Relaxed structures: I4/mmm TiGa3(001) on I41/amd Mg2NF(001)

5 cells of TiGa3(001) on 4 of Mg2NF(001), with [2-10] along [100]; the film is strained by −0.9% and −0.9% in the plane and +0.7% along its normal. The learned potential PET-MAD placed the film on the substrate, for up to three pairs of terminations. DFT then relaxed up to 6 Å on each side of the interface, with the rest of the substrate held and the rest of the film rigid, and the same atoms of each slab alone.

The interface (32 F, 45 Ga, 64 Mg, 32 N and 15 Ti atoms), relaxed in r2SCAN+rVV10:
188
Lattice="8.3123 0 0 0 8.3123 0 0 0 44.8" pbc="T T F"
Mg 2.074 2.078 6.678
F 4.154 2.078 6.74
Mg 6.23 2.078 6.678
F 8.31 2.078 6.74
Mg 2.074 6.234 6.678
F 4.154 6.234 6.74
Mg 6.23 6.234 6.678
F 8.31 6.234 6.74
N 2.074 0 7.009
N 6.23 0 7.009
N 2.074 4.156 7.009
N 6.23 4.156 7.009
Mg 4.153 4.154 7.267
Mg 8.309 4.154 7.267
Mg 4.153 8.31 7.267
Mg 8.309 8.31 7.267
Mg 2.076 -0.001 9.105
Mg 6.232 -0.001 9.105
Mg 2.076 4.155 9.105
Mg 6.232 4.155 9.105
N 4.155 0 9.482
N 8.311 0 9.482
F 2.077 2.076 9.538
F 6.233 2.076 9.538
N 4.155 4.156 9.482
N 8.311 4.156 9.482
F 2.077 6.233 9.538
F 6.233 6.233 9.538
Mg 4.154 2.077 9.871
Mg 8.31 2.077 9.871
Mg 4.154 6.234 9.871
Mg 8.31 6.234 9.871
Mg 0 0 11.613
Mg 4.156 0 11.613
Mg 0 4.156 11.613
Mg 4.156 4.156 11.613
F 2.078 0 11.981
F 6.234 0 11.981
N 0 2.078 11.981
N 4.156 2.078 11.981
F 2.078 4.156 11.981
F 6.234 4.156 11.981
N 0 6.234 11.981
N 4.156 6.234 11.981
Mg 2.078 2.078 12.35
Mg 6.234 2.078 12.35
Mg 2.078 6.234 12.35
Mg 6.234 6.234 12.35
Mg 0 2.078 14.109
Mg 4.156 2.078 14.109
Mg 0 6.234 14.109
Mg 4.156 6.234 14.109
F 0 0 14.478
F 4.156 0 14.478
N 2.078 2.078 14.478
N 6.234 2.078 14.478
F 0 4.156 14.478
F 4.156 4.156 14.478
N 2.078 6.234 14.478
N 6.234 6.234 14.478
Mg 2.078 0 14.847
Mg 6.234 0 14.847
Mg 2.078 4.156 14.847
Mg 6.234 4.156 14.847
Mg 2.078 2.078 16.606
Mg 6.234 2.078 16.606
Mg 2.078 6.234 16.606
Mg 6.234 6.234 16.606
N 2.078 0 16.975
N 6.234 0 16.975
F 0 2.078 16.975
F 4.156 2.078 16.975
N 2.078 4.156 16.975
N 6.234 4.156 16.975
F 0 6.234 16.975
F 4.156 6.234 16.975
Mg 0 0 17.343
Mg 4.156 0 17.343
Mg 0 4.156 17.343
Mg 4.156 4.156 17.343
Mg 2.078 0 19.103
Mg 6.234 0 19.103
Mg 2.078 4.156 19.103
Mg 6.234 4.156 19.103
N 0 0 19.471
N 4.156 0 19.471
F 2.078 2.078 19.471
F 6.234 2.078 19.471
N 0 4.156 19.471
N 4.156 4.156 19.471
F 2.078 6.234 19.471
F 6.234 6.234 19.471
Mg 0 2.078 19.84
Mg 4.156 2.078 19.84
Mg 0 6.234 19.84
Mg 4.156 6.234 19.84
Mg 0.011 0.001 21.64
Mg 0.007 4.158 21.641
Mg 4.143 8.31 21.628
Mg 4.142 4.156 21.652
N 0.004 2.081 21.919
N 4.149 2.07 21.921
F 2.077 4.179 22.05
F 6.226 4.167 22.025
N 0.026 6.234 21.971
N 4.123 6.24 21.973
F 2.075 8.292 22.039
F 6.237 8.299 21.96
Mg 6.231 2.066 22.224
Mg 2.078 2.077 22.268
Mg 2.075 6.238 22.255
Mg 6.23 6.244 22.278
Mg 0.006 2.126 24.047
Mg 4.149 2.02 24.057
F 0.023 4.169 24.107
F 4.11 4.168 24.073
F 0.045 8.308 24.099
Mg 8.287 6.205 24.159
Mg 4.172 6.265 24.168
F 4.104 8.289 24.161
N 6.233 2.066 24.316
N 2.079 2.082 24.392
N 6.231 6.235 24.385
Mg 6.144 4.16 24.598
Mg 6.348 8.297 24.677
Mg 2.06 0.107 24.847
Mg 2.101 4.06 24.817
N 2.059 6.233 24.797
Ga 6.135 2.089 26.467
Ti 2.001 6.217 26.767
Ga 4.474 5.357 27.248
Ga 7.8 7.064 27.219
Ti 3.653 2.844 27.446
Ga 1.114 3.749 27.397
Ga 2.804 0.367 27.476
Ti 0.263 1.265 27.479
Ti 6.933 4.547 27.516
Ti 5.33 7.912 27.518
Ga 6.924 0.399 29.54
Ga 5.319 3.725 29.528
Ga 2.828 4.55 29.537
Ga 4.467 1.28 29.569
Ga 1.961 2.068 29.587
Ga 7.776 2.85 29.564
Ga 0.297 5.359 29.577
Ga 6.127 6.219 29.564
Ga 3.644 7.068 29.583
Ga 1.1 7.882 29.55
Ga 1.965 6.218 31.717
Ti 2.799 0.393 31.781
Ga 0.301 1.234 31.762
Ti 6.122 2.062 31.769
Ga 3.63 2.893 31.759
Ti 1.133 3.732 31.78
Ga 6.945 4.556 31.761
Ti 4.446 5.387 31.76
Ti 7.796 7.05 31.757
Ga 5.299 7.881 31.767
Ga 6.952 0.4 33.962
Ga 4.46 1.232 33.96
Ga 1.965 2.062 33.962
Ga 7.785 2.895 33.96
Ga 5.29 3.725 33.962
Ga 2.798 4.557 33.96
Ga 0.302 5.387 33.962
Ga 6.123 6.22 33.96
Ga 3.627 7.05 33.962
Ga 1.135 7.882 33.96
Ti 0.302 1.23 36.069
Ti 3.627 2.893 36.069
Ti 6.952 4.555 36.069
Ti 1.964 6.218 36.069
Ti 5.289 7.88 36.069
Ga 2.798 0.4 36.193
Ga 6.123 2.063 36.193
Ga 1.135 3.725 36.193
Ga 4.46 5.388 36.193
Ga 7.785 7.05 36.193
Ga 6.952 0.403 38.331
Ga 4.457 1.238 38.326
Ga 1.965 2.066 38.331
Ga 7.782 2.9 38.326
Ga 5.29 3.728 38.331
Ga 2.795 4.563 38.326
Ga 0.302 5.391 38.331
Ga 6.119 6.225 38.326
Ga 3.627 7.053 38.331
Ga 1.132 7.888 38.326

The strained slab of I4/mmm TiGa3(001) alone (45 Ga and 15 Ti atoms), relaxed in r2SCAN+rVV10:
60
Lattice="8.3123 0 0 0 8.3123 0 0 0 25.6" pbc="T T F"
Ga 2.765 0.4 7.216
Ga 6.093 2.066 7.216
Ga 1.106 3.725 7.216
Ga 4.429 5.389 7.247
Ga 7.752 7.053 7.214
Ti 0.273 1.233 7.578
Ti 3.598 2.892 7.58
Ti 6.926 4.559 7.58
Ti 1.932 6.221 7.58
Ti 5.26 7.886 7.58
Ga 6.922 0.404 9.655
Ga 4.429 1.234 9.656
Ga 1.937 2.064 9.656
Ga 7.756 2.898 9.656
Ga 5.262 3.726 9.659
Ga 2.765 4.558 9.659
Ga 0.273 5.391 9.656
Ga 6.094 6.224 9.658
Ga 3.596 7.054 9.659
Ga 1.103 7.883 9.655
Ga 0.272 1.234 11.842
Ga 3.597 2.896 11.846
Ga 6.923 4.559 11.845
Ga 1.934 6.221 11.845
Ga 5.26 7.884 11.845
Ti 2.766 0.402 11.902
Ti 6.091 2.066 11.902
Ti 1.104 3.727 11.902
Ti 4.428 5.39 11.903
Ti 7.753 7.053 11.902
Ga 6.922 0.403 14.084
Ga 4.43 1.235 14.082
Ga 1.935 2.065 14.084
Ga 7.755 2.897 14.082
Ga 5.26 3.728 14.084
Ga 2.768 4.56 14.082
Ga 0.272 5.39 14.084
Ga 6.093 6.222 14.082
Ga 3.597 7.053 14.084
Ga 1.105 7.885 14.082
Ti 0.272 1.233 16.192
Ti 3.596 2.895 16.192
Ti 6.921 4.558 16.192
Ti 1.934 6.22 16.192
Ti 5.259 7.883 16.192
Ga 2.768 0.403 16.315
Ga 6.093 2.066 16.315
Ga 1.105 3.728 16.315
Ga 4.43 5.391 16.315
Ga 7.755 7.053 16.315
Ga 4.427 1.24 18.449
Ga 7.752 2.903 18.449
Ga 2.764 4.565 18.449
Ga 6.089 6.228 18.449
Ga 1.102 7.89 18.449
Ga 6.922 0.406 18.454
Ga 1.935 2.069 18.454
Ga 5.259 3.731 18.454
Ga 0.272 5.394 18.454
Ga 3.597 7.056 18.454

The interface (32 F, 45 Ga, 64 Mg, 32 N and 15 Ti atoms), relaxed in r2SCAN+rVV10:
188
Lattice="8.3123 0 0 0 8.3123 0 0 0 46.08" pbc="T T F"
Mg 2.074 2.078 6.986
F 4.154 2.078 7.048
Mg 6.23 2.078 6.986
F 8.31 2.078 7.048
Mg 2.074 6.234 6.986
F 4.154 6.234 7.048
Mg 6.23 6.234 6.986
F 8.31 6.234 7.048
N 2.074 0 7.316
N 6.23 0 7.316
N 2.074 4.156 7.316
N 6.23 4.156 7.316
Mg 4.153 4.154 7.574
Mg 8.309 4.154 7.574
Mg 4.153 8.31 7.574
Mg 8.309 8.31 7.574
Mg 2.076 -0.001 9.413
Mg 6.232 -0.001 9.413
Mg 2.076 4.155 9.413
Mg 6.232 4.155 9.413
N 4.155 0 9.789
N 8.311 0 9.789
F 2.077 2.076 9.846
F 6.233 2.076 9.846
N 4.155 4.156 9.789
N 8.311 4.156 9.789
F 2.077 6.233 9.846
F 6.233 6.233 9.846
Mg 4.154 2.077 10.178
Mg 8.31 2.077 10.178
Mg 4.154 6.234 10.178
Mg 8.31 6.234 10.178
Mg 0 0 11.92
Mg 4.156 0 11.92
Mg 0 4.156 11.92
Mg 4.156 4.156 11.92
F 2.078 0 12.289
F 6.234 0 12.289
N 0 2.078 12.289
N 4.156 2.078 12.289
F 2.078 4.156 12.289
F 6.234 4.156 12.289
N 0 6.234 12.289
N 4.156 6.234 12.289
Mg 2.078 2.078 12.658
Mg 6.234 2.078 12.658
Mg 2.078 6.234 12.658
Mg 6.234 6.234 12.658
Mg 0 2.078 14.417
Mg 4.156 2.078 14.417
Mg 0 6.234 14.417
Mg 4.156 6.234 14.417
F 0 0 14.786
F 4.156 0 14.786
N 2.078 2.078 14.786
N 6.234 2.078 14.786
F 0 4.156 14.786
F 4.156 4.156 14.786
N 2.078 6.234 14.786
N 6.234 6.234 14.786
Mg 2.078 0 15.154
Mg 6.234 0 15.154
Mg 2.078 4.156 15.154
Mg 6.234 4.156 15.154
Mg 2.078 2.078 16.913
Mg 6.234 2.078 16.913
Mg 2.078 6.234 16.913
Mg 6.234 6.234 16.913
N 2.078 0 17.282
N 6.234 0 17.282
F 0 2.078 17.282
F 4.156 2.078 17.282
N 2.078 4.156 17.282
N 6.234 4.156 17.282
F 0 6.234 17.282
F 4.156 6.234 17.282
Mg 0 0 17.651
Mg 4.156 0 17.651
Mg 0 4.156 17.651
Mg 4.156 4.156 17.651
Mg 2.078 0 19.41
Mg 6.234 0 19.41
Mg 2.078 4.156 19.41
Mg 6.234 4.156 19.41
N 0 0 19.779
N 4.156 0 19.779
F 2.078 2.078 19.779
F 6.234 2.078 19.779
N 0 4.156 19.779
N 4.156 4.156 19.779
F 2.078 6.234 19.779
F 6.234 6.234 19.779
Mg 0 2.078 20.148
Mg 4.156 2.078 20.148
Mg 0 6.234 20.148
Mg 4.156 6.234 20.148
Mg 0.002 0 21.933
Mg 0.002 4.158 21.929
Mg 4.156 4.157 21.932
Mg 4.156 8.311 21.929
F 2.079 0.007 22.296
N 0.033 2.08 22.265
N 4.126 2.077 22.265
F 2.078 4.151 22.296
F 6.235 4.166 22.264
N 4.181 6.234 22.274
N 8.29 6.235 22.273
F 6.235 8.305 22.265
Mg 2.079 2.079 22.587
Mg 6.236 2.079 22.572
Mg 2.079 6.235 22.597
Mg 6.236 6.235 22.599
Mg 4.189 2.079 24.413
Mg 8.283 2.08 24.413
Mg 0.029 6.248 24.43
Mg 4.131 6.223 24.431
F 0.01 0.008 24.565
N 6.236 2.079 24.617
F -0.001 4.162 24.582
F 4.151 4.152 24.567
F 4.162 8.309 24.582
N 2.08 6.235 24.66
N 2.08 2.079 24.931
N 6.236 6.235 24.904
Mg 6.243 0.125 25.128
Mg 6.229 4.034 25.129
Mg 2.06 4.261 25.137
Mg 2.1 8.21 25.136
Ga 6.241 6.238 26.926
Ga 2.086 2.079 26.962
Ga 7.085 0.388 27.829
Ga 4.565 1.216 27.805
Ga 7.915 2.948 27.805
Ga 5.394 3.777 27.832
Ga 2.846 4.531 27.848
Ga 0.348 5.488 27.815
Ga 3.821 6.987 27.816
Ga 1.322 7.945 27.849
Ga 2.919 0.433 29.898
Ga 6.24 2.082 29.875
Ga 1.248 3.731 29.898
Ga 4.604 5.406 29.909
Ga 7.875 7.071 29.908
Ti 0.416 1.255 29.995
Ti 3.752 2.91 29.996
Ti 2.083 6.238 29.978
Ti 7.075 4.58 30.055
Ti 5.404 7.897 30.055
Ga 7.054 0.417 32.185
Ga 4.574 1.274 32.188
Ga 2.083 2.082 32.161
Ga 7.905 2.89 32.187
Ga 5.425 3.747 32.185
Ga 2.934 4.587 32.161
Ga 0.426 5.383 32.172
Ga 6.239 6.238 32.181
Ga 3.74 7.094 32.172
Ga 1.233 7.89 32.161
Ti 2.914 0.42 34.337
Ti 6.239 2.082 34.337
Ti 1.252 3.745 34.337
Ti 4.576 5.407 34.337
Ti 7.901 7.07 34.337
Ga 0.421 1.251 34.464
Ga 3.745 2.913 34.464
Ga 7.07 4.576 34.464
Ga 2.083 6.238 34.464
Ga 5.408 7.901 34.464
Ga 7.074 0.419 36.569
Ga 4.582 1.254 36.569
Ga 2.086 2.082 36.569
Ga 7.907 2.916 36.569
Ga 5.411 3.744 36.569
Ga 2.92 4.579 36.569
Ga 0.424 5.407 36.569
Ga 6.245 6.241 36.569
Ga 3.749 7.069 36.569
Ga 1.258 7.904 36.569
Ti 0.419 1.248 38.705
Ti 3.744 2.91 38.705
Ti 7.069 4.572 38.705
Ti 2.081 6.235 38.705
Ti 5.406 7.897 38.705
Ga 2.914 0.416 39.145
Ga 6.239 2.079 39.145
Ga 1.251 3.741 39.145
Ga 4.576 5.403 39.145
Ga 7.901 7.066 39.145

The strained slab of I4/mmm TiGa3(001) alone (45 Ga and 15 Ti atoms), relaxed in r2SCAN+rVV10:
60
Lattice="8.3123 0 0 0 8.3123 0 0 0 25.6" pbc="T T F"
Ga 7.069 0.42 7.102
Ga 4.575 1.252 7.102
Ga 2.081 2.083 7.103
Ga 7.9 2.914 7.104
Ga 5.406 3.746 7.102
Ga 2.912 4.577 7.105
Ga 0.418 5.408 7.103
Ga 6.237 6.239 7.103
Ga 3.743 7.071 7.102
Ga 1.25 7.902 7.102
Ga 2.912 0.42 9.253
Ti 0.419 1.251 9.328
Ga 6.237 2.083 9.253
Ti 3.744 2.914 9.328
Ga 1.25 3.745 9.255
Ti 7.068 4.577 9.327
Ga 4.575 5.408 9.254
Ti 2.081 6.239 9.327
Ga 7.9 7.07 9.253
Ti 5.406 7.901 9.327
Ga 7.068 0.42 11.492
Ga 4.575 1.251 11.492
Ga 2.081 2.083 11.493
Ga 7.9 2.914 11.493
Ga 5.406 3.745 11.492
Ga 2.912 4.576 11.493
Ga 0.418 5.408 11.493
Ga 6.237 6.239 11.492
Ga 3.743 7.07 11.492
Ga 1.25 7.901 11.492
Ti 2.912 0.42 13.648
Ti 6.237 2.083 13.648
Ti 1.249 3.745 13.648
Ti 4.574 5.407 13.648
Ti 7.899 7.07 13.648
Ga 0.418 1.251 13.775
Ga 3.743 2.913 13.775
Ga 7.068 4.576 13.775
Ga 2.081 6.238 13.775
Ga 5.406 7.901 13.775
Ga 7.072 0.42 15.881
Ga 4.58 1.254 15.88
Ga 2.084 2.082 15.881
Ga 7.905 2.916 15.88
Ga 5.409 3.745 15.881
Ga 2.918 4.579 15.88
Ga 0.422 5.407 15.881
Ga 6.243 6.241 15.88
Ga 3.747 7.069 15.881
Ga 1.255 7.904 15.88
Ti 0.417 1.248 18.016
Ti 3.742 2.91 18.016
Ti 7.066 4.573 18.016
Ti 2.079 6.235 18.016
Ti 5.404 7.897 18.016
Ga 2.911 0.416 18.456
Ga 6.236 2.079 18.456
Ga 1.249 3.741 18.456
Ga 4.574 5.404 18.456
Ga 7.899 7.066 18.456
